Relaxed surfaces of GdNbO3 (Pca21)

Miller indices refer to the conventional cell with roughly a = 5.8 Å, b = 8.6 Å, c = 5.1 Å. A slab's termination, or an adsorbate's site, needn't be the most stable one. Unless it was free, the lattice is the bulk crystal's, which may come from another functional.

A (010) slab (8 Gd, 8 Nb and 24 O atoms, net moment 2.2 μB), relaxed in r2SCAN with the first 16 atoms held:
40
Lattice="5.2394 0 0 0 5.7644 0 0 0 30.8705" pbc="T T F"
Gd 3.834 2.89 12.184
Gd 1.214 5.756 12.184
O 2.522 1.381 13.334
O 5.142 1.501 13.334
O 2.522 4.263 13.352
O 5.142 4.384 13.352
Gd 3.834 0.008 14.502
Gd 1.214 2.874 14.502
O 5.182 0.713 16.369
O 2.563 2.169 16.369
O 5.217 3.623 16.402
O 2.598 5.023 16.402
Nb 1.704 0.721 17.652
Nb 4.324 2.161 17.652
Nb 1.704 3.603 17.713
Nb 4.324 5.044 17.713
O 5.226 0.69 7.857
O 2.607 2.192 7.857
O 5.221 3.629 7.87
O 2.601 5.017 7.87
Nb 1.731 0.741 8.984
Nb 4.35 2.141 8.984
Nb 1.672 3.585 9.017
Nb 4.292 5.062 9.017
O 5.224 0.728 10.311
O 2.605 2.154 10.311
O 5.172 3.604 10.333
O 2.552 5.042 10.333
O 5.215 0.744 18.971
O 2.595 2.138 18.971
O 5.185 3.596 19.004
O 2.565 5.05 19.004
Gd 3.833 2.889 20.84
Gd 1.214 5.757 20.84
O 2.511 1.409 22.008
O 5.131 1.473 22.008
O 2.532 4.29 22.02
O 5.151 4.356 22.02
Gd 3.831 0.005 23.141
Gd 1.211 2.878 23.141

A (120) slab (12 Gd, 12 Nb and 36 O atoms), relaxed in r2SCAN:
60
Lattice="5.2394 0 0 0 14.4304 0 0 0 25.2516" pbc="T T F"
O 2.757 13.262 7.605
O 2.074 9.834 8.101
Nb 1.649 11.77 8.156
O 2.726 5.683 8.296
Gd 1.384 7.486 8.38
O 0.012 0.571 8.511
O 0.161 5.605 8.547
Gd 1.519 3.991 8.674
Nb 4.446 13.131 8.81
O 2.547 1.91 9.345
O 5.239 11.324 9.355
Nb 1.732 14.36 9.521
O 5.133 7.998 9.945
O 2.541 12.36 9.906
Gd 3.675 9.728 10.034
Gd 3.962 6.016 10.115
O 2.523 7.716 10.187
Nb 4.336 1.153 10.327
O 0.014 3.098 10.267
O 5.228 13.702 10.637
O 2.572 4.203 11.072
Nb 1.706 2.242 11.291
O 2.626 0.365 11.375
Gd 0.965 11.82 11.651
O 2.326 10.013 11.774
Gd 1.095 8.205 11.889
O 4.937 9.991 11.924
O 5.208 5.376 12.059
Nb 4.33 3.404 12.183
O 5.159 1.48 12.272
O 2.539 6.496 12.976
Nb 1.711 4.572 13.064
O 2.588 2.6 13.189
O 2.317 12.415 13.324
Gd 3.715 14.201 13.358
O 4.945 12.394 13.474
Gd 3.585 10.586 13.597
O 0.007 7.611 13.873
Nb 4.326 5.734 13.957
O 5.192 3.773 14.176
O 2.609 8.704 14.611
Nb 1.717 6.823 14.921
O 2.634 4.878 14.981
O 5.142 0.26 15.061
Gd 1.342 1.961 15.133
Gd 1.055 12.678 15.214
O 5.161 10.046 15.342
O 2.514 14.409 15.303
Nb 4.352 8.046 15.727
O 5.166 6.066 15.903
O 2.619 11.082 15.893
Nb 1.827 9.276 16.438
Gd 4.138 3.985 16.574
O 2.781 2.371 16.701
O 2.633 7.405 16.737
Gd 4.004 0.49 16.868
O 0.106 2.293 16.952
Nb 4.269 10.636 17.092
O 4.693 12.573 17.147
O 0.138 9.146 17.644

A (111) slab (12 Gd, 12 Nb and 36 O atoms), relaxed in r2SCAN with the first 23 atoms held:
60
Lattice="7.7897 0 0 3.5241 9.5056 0 0 0 26.1886" pbc="T T F"
O 4.832 4.965 11.23
Nb 9.309 6.449 11.203
O 7.627 7.722 11.419
O 3.591 1.233 12.145
O 1.97 4.593 12.144
Nb 6.481 5.998 12.063
O 7.575 1.216 12.226
O 4.829 7.315 12.329
Gd 1.693 2.279 12.664
Gd 5.576 2.283 12.655
Nb 3.653 5.603 12.948
O 6.962 4.186 13.054
O 9.804 6.964 13.196
Gd 3.443 8.883 13.479
Gd 7.35 8.878 13.489
O 5.724 0.458 13.922
O 4.147 3.775 13.894
Nb 8.614 5.263 13.858
O 1.918 0.409 13.989
O 6.964 6.573 14.071
Nb 5.785 4.868 14.743
O 1.308 3.384 14.77
O 4.103 6.141 14.959
O 8.315 6.381 7.95
O 7.373 2.861 8.534
O 3.507 2.972 8.628
Nb 9.667 7.553 8.642
O 5.452 6.136 8.755
O 8.173 8.829 8.895
Gd 1.465 3.9 8.992
Gd 5.466 3.867 9.105
Nb 7.022 7.175 9.447
O 2.679 5.852 9.533
O 5.519 8.558 9.775
Gd 7.472 1.007 9.885
Gd 3.511 1.055 9.878
Nb 4.336 6.895 10.31
O 5.554 2.013 10.43
O 1.548 2.144 10.366
O 7.642 5.368 10.393
O 10.451 8.178 10.551
Nb 2.998 4.424 15.55
O 6.301 2.977 15.701
O 3.479 9.144 15.723
O 9.098 5.754 15.839
O 7.484 9.051 15.801
Gd 1.973 0.568 16.233
Gd 5.831 0.653 16.244
Nb 7.986 4.014 16.478
O 3.531 2.59 16.59
O 6.354 5.314 16.758
Gd 3.541 7.325 17.035
Gd 7.559 7.288 17.132
Nb 5.13 3.699 17.34
O 0.947 2.241 17.416
O 3.535 5.026 17.527
O 5.503 8.192 17.505
O 9.448 8.306 17.621
Nb 2.312 3.488 18.113
O 8.672 4.751 18.314

A (011) slab (12 Gd, 12 Nb and 36 O atoms, net moment 1.5 μB), relaxed in r2SCAN with the first 20 atoms held:
60
Lattice="5.7644 0 0 0 10.1378 0 0 0 28.0358" pbc="T T F"
O 2.169 4.981 12.247
Nb 0.721 6.523 12.175
Nb 3.603 6.575 12.207
O 5.023 4.991 12.294
Gd 0.008 2.725 12.37
O 1.501 1.05 12.886
O 4.384 1.065 12.896
Gd 5.756 9.525 13.416
O 2.141 7.184 13.618
O 5.051 7.23 13.605
Nb 2.161 5.169 14.418
Nb 5.044 5.221 14.45
O 0.713 3.627 14.49
O 3.623 3.637 14.537
Gd 2.874 1.371 14.613
O 1.381 9.834 15.129
O 4.263 9.849 15.138
Gd 2.89 8.172 15.658
O 3.595 5.876 15.847
O 0.741 5.83 15.86
O 2.048 7.634 7.845
O 4.953 7.663 7.844
Gd 0.317 5.578 7.907
Nb 3.51 9.137 7.885
Nb 0.639 9.188 7.865
O 1.592 3.906 8.212
O 4.642 4.097 8.337
Gd 0.099 2.302 8.839
O 2.097 9.907 9.21
O 4.938 9.953 9.195
Gd 2.987 4.129 9.904
O 0.677 6.329 10.023
Nb 2.115 7.876 10.002
Nb 4.992 7.923 10.02
O 3.576 6.377 10.094
O 4.341 2.459 10.53
O 1.441 2.491 10.575
Gd 2.928 0.822 11.153
O 0.7 8.524 11.403
O 3.56 8.593 11.403
Nb 0.754 3.835 16.613
Nb 3.65 3.88 16.648
O 2.222 2.317 16.672
O 5.083 2.304 16.743
Gd 5.739 10.097 16.918
O 1.49 8.414 17.439
O 4.338 8.43 17.477
O 2.202 4.489 18.033
O 5.108 4.494 18.012
Gd 5.7 6.762 18.179
O 0.779 1.012 18.804
Nb 2.24 2.435 18.807
O 3.69 0.967 18.867
Nb 5.126 2.537 18.894
Gd 2.843 8.677 19.135
O 4.038 6.864 19.689
O 1.345 7.053 19.823
O 0.879 3.28 20.028
O 3.644 3.253 20.067
Gd 2.614 5.318 20.12

A (121) slab (16 Gd, 16 Nb and 48 O atoms), relaxed in r2SCAN with the first 32 atoms held:
80
Lattice="7.7897 0 0 -0.7415 11.6385 0 0 0 26.6404" pbc="T T F"
O 2.699 5.868 11.297
Nb 1.52 4.04 11.418
Gd 3.084 8.242 11.443
Gd 6.967 8.249 11.435
Gd 0.951 11.261 11.541
Gd 4.834 11.268 11.533
O 1.97 1.985 11.749
O -0.163 5.187 12.01
Nb 6.481 3.349 12.1
O 1.177 9.077 12.234
O 4.982 9.144 12.185
O 6.962 1.321 12.493
Nb 3.653 2.703 12.823
O 4.829 4.523 12.754
O 4.147 0.674 13.168
O 2.014 3.924 13.473
Nb 0.824 2.102 13.586
O 7.115 7.839 13.619
O 3.31 7.798 13.691
O 1.308 0.035 13.883
O 6.964 3.285 14.188
Nb 5.785 1.456 14.309
Gd 3.443 5.666 14.326
Gd 7.35 5.658 14.334
Gd 1.31 8.685 14.425
Gd 5.217 8.678 14.432
O 5.494 11.04 14.64
O 4.103 2.604 14.901
Nb 2.957 0.765 14.991
O 5.442 6.494 15.125
O 1.458 6.561 15.077
O 2.696 10.376 15.384
O 0.602 9.293 7.672
O 7.412 1.379 7.816
O 3.543 1.369 7.888
O 0.581 5.501 8.096
Nb -0.093 7.49 8.068
Gd 1.525 2.183 8.574
Gd 2.712 10.825 8.552
Gd 6.8 10.764 8.569
Gd 5.493 2.133 8.655
Nb 4.997 6.674 8.72
O 5.477 4.588 8.866
O 6.07 8.471 8.859
O 3.277 7.759 9.153
O 4.768 11.571 9.232
O 1.626 0.132 9.318
Nb 2.173 5.984 9.275
O 2.65 3.957 9.584
Nb 7.159 5.279 9.946
O 0.53 7.134 9.971
O -0.095 3.238 10.235
Nb 4.331 4.646 10.69
O 5.506 6.436 10.671
O 2.868 10.443 10.695
O 6.868 10.45 10.796
O 4.857 2.572 10.954
Nb 0.141 0.127 15.707
O 1.29 1.953 15.665
O -0.116 9.712 16.004
O 6.314 1.317 16.37
O 3.459 5.164 16.471
Nb 4.385 11.158 16.476
O -0.33 5.237 16.635
O 4.85 9.068 16.629
O 3.476 0.694 17.073
Nb 1.599 10.515 17.137
O 2.067 8.511 17.162
Gd 3.529 3.075 17.271
Gd 7.504 3.164 17.289
Gd 5.421 6.037 17.39
Gd 1.689 6.122 17.363
Nb 6.604 9.712 17.766
O -0.095 11.487 17.795
O 5.468 3.848 17.986
O 1.642 3.883 18.09
Nb 3.669 8.913 18.244
O 6.62 7.909 18.292
O 3.596 7.023 18.629
O 4.934 10.468 18.612

A (221) slab (20 Gd, 20 Nb and 60 O atoms, net moment 2 μB), relaxed in r2SCAN with the first 40 atoms held:
100
Lattice="10.4188 0 0 3.1892 11.5267 0 0 0 26.4816" pbc="T T F"
Gd 11.47 11.276 11.993
O 6.335 1.161 12.149
O 10.006 1.155 12.064
O 7.112 4.086 12.138
O 11.616 6.914 12.073
Gd 2.99 8.366 12.055
Nb 4.464 0.174 12.243
Nb 5.262 3.055 12.244
Nb 6.008 5.951 12.213
O 7.886 6.954 12.169
Nb 6.806 8.832 12.213
O 8.718 9.801 12.161
O 2.552 0.766 13.011
O 3.384 3.676 13.032
O 4.935 9.406 13.022
O 10.073 3.578 13.064
O 4.158 6.544 13.063
Gd 9.884 7.9 13.072
O 11.682 9.338 13.073
Gd 1.386 4.978 13.159
Gd 10.219 1.602 14.238
Gd 8.28 4.512 14.176
O 10.006 5.918 14.247
O 8.426 0.151 14.256
O 5.529 3.037 14.343
O 6.335 5.924 14.332
O 7.112 8.849 14.32
O 4.697 0.19 14.351
Nb 3.616 2.069 14.396
Nb 4.464 4.937 14.426
Nb 5.262 7.818 14.426
Nb 6.008 10.714 14.396
O 1.746 2.642 15.205
O 2.552 5.529 15.193
O 10.073 8.341 15.247
O 3.384 8.44 15.215
O 4.158 11.307 15.246
Gd 6.694 1.136 15.255
O 8.493 2.574 15.256
Gd 11.805 9.742 15.341
O 4.49 8.614 7.874
Gd 6.177 10.16 8.156
O 2.709 5.352 8.683
O 6.575 5.788 8.821
O 7.498 8.585 8.833
Gd 2.803 9.741 8.786
O 4.415 11.132 8.803
O 8.073 11.393 8.793
O 5.545 2.921 8.905
Gd 4.486 6.668 8.932
Gd 2.978 3.487 9.8
O 1.225 2.151 9.906
Gd 11.355 6.377 9.911
O 2.688 7.809 9.881
Nb 6.006 1.277 9.991
O 7.81 2.325 10.021
Nb 6.81 4.119 10.019
O 10.319 10.954 10.006
O 8.786 5.14 10.051
Nb 7.743 6.955 10.084
O 9.606 7.955 10.137
Nb 8.581 9.858 10.085
O 5.767 7.529 10.824
O 6.608 10.41 10.808
O 4.178 1.762 10.915
Gd 9.867 3.124 10.867
O 4.936 4.69 10.86
O 2.861 10.285 10.881
Gd 1.38 0.271 10.961
O 1.323 4.52 10.962
Gd 8.367 9.443 16.299
O 8.373 5.069 16.409
Gd 10.171 6.453 16.415
O 10.017 10.75 16.351
O 3.881 2.092 16.515
O 5.503 7.782 16.508
O 6.324 10.678 16.483
Nb 2.056 1.012 16.625
Nb 2.757 3.907 16.559
O 4.713 4.868 16.577
Nb 3.613 6.773 16.576
Nb 4.481 9.651 16.598
O 10.519 1.556 17.435
O 6.805 1.931 17.357
O 12.991 10.146 17.414
Gd 8.605 3.123 17.481
O 11.276 4.492 17.476
Gd 6.84 6.2 17.521
O 12.129 7.326 17.471
O 8.525 7.588 17.492
Gd 5.278 3.09 18.228
O 3.954 6.704 18.643
Nb 1.247 2.808 18.741
O 3.083 3.816 18.681
O 6.941 4.342 18.671
Nb 2.135 5.673 18.732
Nb 2.923 8.521 18.707
O 4.664 9.597 18.688
Nb 3.651 11.368 18.677
O 2.178 0.96 18.762

A (032) slab (24 Gd, 24 Nb and 72 O atoms, net moment 2.7 μB), relaxed in r2SCAN with the first 56 atoms held:
120
Lattice="5.7644 0 0 0 23.4171 0 0 0 28.7983" pbc="T T F"
O 0.713 1.981 11.574
O 3.623 1.982 11.622
Gd 5.756 7.976 11.649
O 2.169 13.69 11.574
O 5.023 13.69 11.622
Gd 2.89 19.684 11.649
Nb 2.161 3.508 11.799
Nb 5.044 3.553 11.84
Nb 0.721 15.217 11.799
Nb 3.603 15.262 11.84
Gd 2.874 9.694 13.205
Gd 0.008 21.402 13.205
O 0.741 3.881 13.341
O 3.595 3.928 13.337
O 2.141 15.589 13.341
O 5.051 15.637 13.337
O 1.381 7.951 13.39
O 4.263 7.964 13.402
O 1.501 19.659 13.39
O 4.384 19.672 13.402
O 2.169 0.223 13.516
O 0.713 11.931 13.516
O 5.023 0.223 13.563
Gd 2.89 6.217 13.591
O 3.623 11.932 13.563
Gd 5.756 17.926 13.591
Nb 0.721 1.75 13.741
Nb 2.161 13.458 13.741
Nb 3.603 1.795 13.781
Nb 5.044 13.503 13.781
Gd 0.008 7.935 15.146
Gd 2.874 19.644 15.146
O 2.141 2.122 15.283
O 5.051 2.17 15.279
O 1.501 6.192 15.332
O 4.384 6.205 15.344
O 0.741 13.831 15.283
O 3.595 13.878 15.279
O 1.381 17.901 15.332
O 4.263 17.914 15.344
Gd 5.756 4.459 15.533
O 2.169 10.173 15.457
O 5.023 10.174 15.505
Gd 2.89 16.168 15.533
O 0.713 21.881 15.457
O 3.623 21.882 15.505
Nb 5.044 0.036 15.723
Nb 0.721 11.7 15.683
Nb 3.603 11.745 15.723
Nb 2.161 23.408 15.683
Gd 2.874 6.177 17.088
Gd 0.008 17.885 17.088
O 0.741 0.364 17.225
O 3.595 0.411 17.221
O 2.141 12.072 17.225
O 5.051 12.12 17.221
O 0.694 5.463 7.79
O 3.614 5.496 7.751
Nb 2.138 6.872 8.041
Nb 5.044 6.857 8.06
O 1.66 23.358 9.345
Gd 0.415 1.72 9.36
O 3.605 7.416 9.444
O 1.316 11.636 9.363
Gd 2.616 13.313 9.374
O 4.725 0.136 9.537
O 0.701 7.35 9.49
O 4.03 11.765 9.495
Gd 0.154 21.752 9.649
O 2.107 3.659 9.69
O 5.016 3.695 9.707
Gd 2.794 9.917 9.652
O 0.776 15.427 9.654
O 3.638 15.448 9.65
Nb 0.709 5.202 9.907
Nb 3.573 5.206 9.892
Nb 2.171 16.941 9.968
Nb 5.098 16.898 9.983
Gd 5.671 11.508 11.052
Gd 3.049 23.242 11.067
O 4.328 9.728 11.329
O 4.363 21.391 11.254
O 2.146 5.61 11.4
O 5.015 5.666 11.395
O 1.458 9.765 11.388
O 0.743 17.352 11.447
O 1.457 21.483 11.368
O 3.65 17.404 11.464
O 1.361 4.391 17.324
O 4.265 4.394 17.349
O 0.734 8.459 17.35
O 5.032 20.117 17.346
O 2.156 20.19 17.262
O 3.669 8.443 17.398
O 1.452 16.081 17.393
Nb 2.193 9.928 17.541
O 4.313 16.167 17.514
Nb 5.078 10.014 17.633
Nb 0.711 21.624 17.577
Gd 2.888 2.625 17.741
Gd 5.618 14.282 17.69
Nb 3.576 21.699 17.661
O 2.084 22.167 18.929
Gd 5.751 4.347 19.031
O 0.829 10.377 19.036
O 5.058 22.157 18.969
O 3.605 10.352 19.057
Gd 2.753 15.666 19.104
O 5.089 6.729 19.219
O 2.202 6.799 19.179
O 3.927 13.898 19.193
O 4.516 2.474 19.272
Gd 0.132 0.865 19.362
O 1.451 2.571 19.387
O 1.225 14.118 19.403
Gd 2.453 12.297 19.474
Nb 0.758 8.223 19.554
Nb 3.663 8.225 19.602
O 5.102 8.631 20.827
O 2.198 8.67 20.802

A (021) slab (16 Gd, 16 Nb and 48 O atoms, net moment 1.8 μB), relaxed in r2SCAN with the first 30 atoms held:
80
Lattice="5.7644 0 0 0 13.6063 0 0 0 28.121" pbc="T T F"
Gd 2.89 4.612 11.962
O 1.381 6.356 12.011
O 4.263 6.367 12.024
Gd 2.874 8.108 12.076
O 0.713 10.278 12.703
O 3.623 10.272 12.751
O 2.141 0.317 13.052
O 5.051 0.365 13.055
Nb 2.161 11.757 13.144
Nb 5.044 11.796 13.191
Gd 5.756 2.595 13.633
O 1.501 4.339 13.682
O 4.384 4.35 13.695
Gd 0.008 6.09 13.747
O 2.169 8.26 14.374
O 5.023 8.255 14.422
O 0.741 11.906 14.723
O 3.595 11.954 14.726
Nb 0.721 9.74 14.815
Nb 3.603 9.779 14.862
Gd 2.89 0.577 15.304
O 1.381 2.321 15.353
O 4.263 2.332 15.366
Gd 2.874 4.073 15.418
O 0.713 6.243 16.045
O 3.623 6.237 16.093
O 2.141 9.888 16.394
O 5.051 9.936 16.397
Nb 2.161 7.722 16.486
Nb 5.044 7.761 16.533
O 4.923 3.121 7.73
O 2.21 3.045 7.75
O 0.924 5.941 8.185
Nb 0.711 4.084 8.336
Nb 3.571 4.496 8.518
O 3.825 6.367 8.5
O 1.432 10.501 8.493
Gd 2.924 8.716 8.647
O 4.138 10.623 8.649
Gd 2.718 12.176 8.778
O 0.755 0.631 9.409
O 3.616 0.652 9.415
Nb 2.163 2.099 9.864
Nb 5.037 2.125 9.865
O 2.088 4.247 9.903
O 5.08 4.322 9.93
Gd 5.715 6.691 10.216
Gd 0.012 10.258 10.17
O 1.503 8.433 10.267
O 4.368 8.515 10.323
O 2.171 12.248 11.013
O 5.028 12.274 11.102
O 0.725 2.262 11.41
O 3.604 2.318 11.426
Nb 0.721 0.141 11.478
Nb 3.608 0.176 11.528
O 1.605 0.234 17.123
O 4.465 0.154 17.073
Gd 0.035 1.978 17.073
Gd 0.197 12.033 17.131
O 2.143 4.229 17.664
O 4.973 4.206 17.69
O 3.574 7.898 18.044
Nb 0.684 5.698 18.076
O 0.73 7.852 18.094
Nb 3.573 5.768 18.168
Gd 3.071 0.029 18.788
Gd 3.177 9.976 18.921
O 1.636 11.776 18.934
O 4.536 11.831 19.03
O 0.669 2.296 19.266
O 3.564 2.212 19.463
Nb 2.098 3.738 19.639
Nb 5.01 3.748 19.695
O 2.058 5.856 19.655
O 5.045 5.857 19.668
Gd 0.494 7.76 20.342
O 4.814 9.366 20.373
O 1.772 9.496 20.554
Gd 0.288 11.133 20.552

A (101) slab (12 Gd, 12 Nb and 36 O atoms), relaxed in r2SCAN with the first 22 atoms held:
60
Lattice="7.7897 0 0 0 8.6789 0 0 0 26.3816" pbc="T T F"
Nb 1.52 0.03 10.937
O 4.829 1.281 11.612
O 4.832 7.365 11.567
Nb 6.481 8.649 11.906
Gd 3.443 3.181 12.023
Gd 7.35 3.181 12.034
O 1.458 4.348 11.986
O 5.442 4.331 12.067
O 2.014 1.313 12.547
O 1.97 7.398 12.553
Nb 3.653 8.649 12.876
O 6.964 1.313 13.506
O 6.962 7.398 13.55
Nb 0.824 0.03 13.845
O 3.591 4.331 13.925
O 7.575 4.348 14.006
Gd 1.693 5.498 13.972
Gd 5.576 5.498 13.962
O 4.103 1.281 14.492
O 4.147 7.365 14.485
Nb 5.785 0.03 14.814
O 1.308 7.365 15.444
O 0.35 1.033 7.792
O 5.275 4.145 7.993
O 1.46 3.978 8.085
O 0.521 7.136 8.091
Gd 3.425 2.989 8.204
Gd 7.177 3.049 8.18
Nb 1.876 8.51 8.155
O 5.514 1.291 8.781
O 5.425 7.369 8.835
Nb 7.013 8.536 9.054
O 2.664 1.27 9.608
O 2.687 7.396 9.705
Gd 1.393 5.387 9.824
Gd 5.331 5.403 9.935
Nb 4.335 0.017 9.967
O 3.416 4.257 10.045
O 7.243 4.25 10.004
O 7.609 1.244 10.605
O 7.638 7.374 10.674
O 1.31 1.292 15.435
Nb 2.998 8.655 15.722
O 5.616 4.398 15.937
Gd 3.706 3.264 15.981
O 1.799 4.394 15.984
Gd 7.633 3.269 16.072
O 6.341 1.326 16.435
O 6.288 7.411 16.476
Nb 0.194 0.018 16.743
O 3.539 1.344 17.248
O 3.525 7.45 17.441
Nb 5.137 0.095 17.662
Gd 1.833 5.52 17.837
Gd 5.651 5.581 17.816
O 7.595 4.598 17.91
O 3.762 4.479 17.989
O 0.907 1.478 18.068
Nb 2.325 0.248 18.447
O 0.95 7.533 18.384
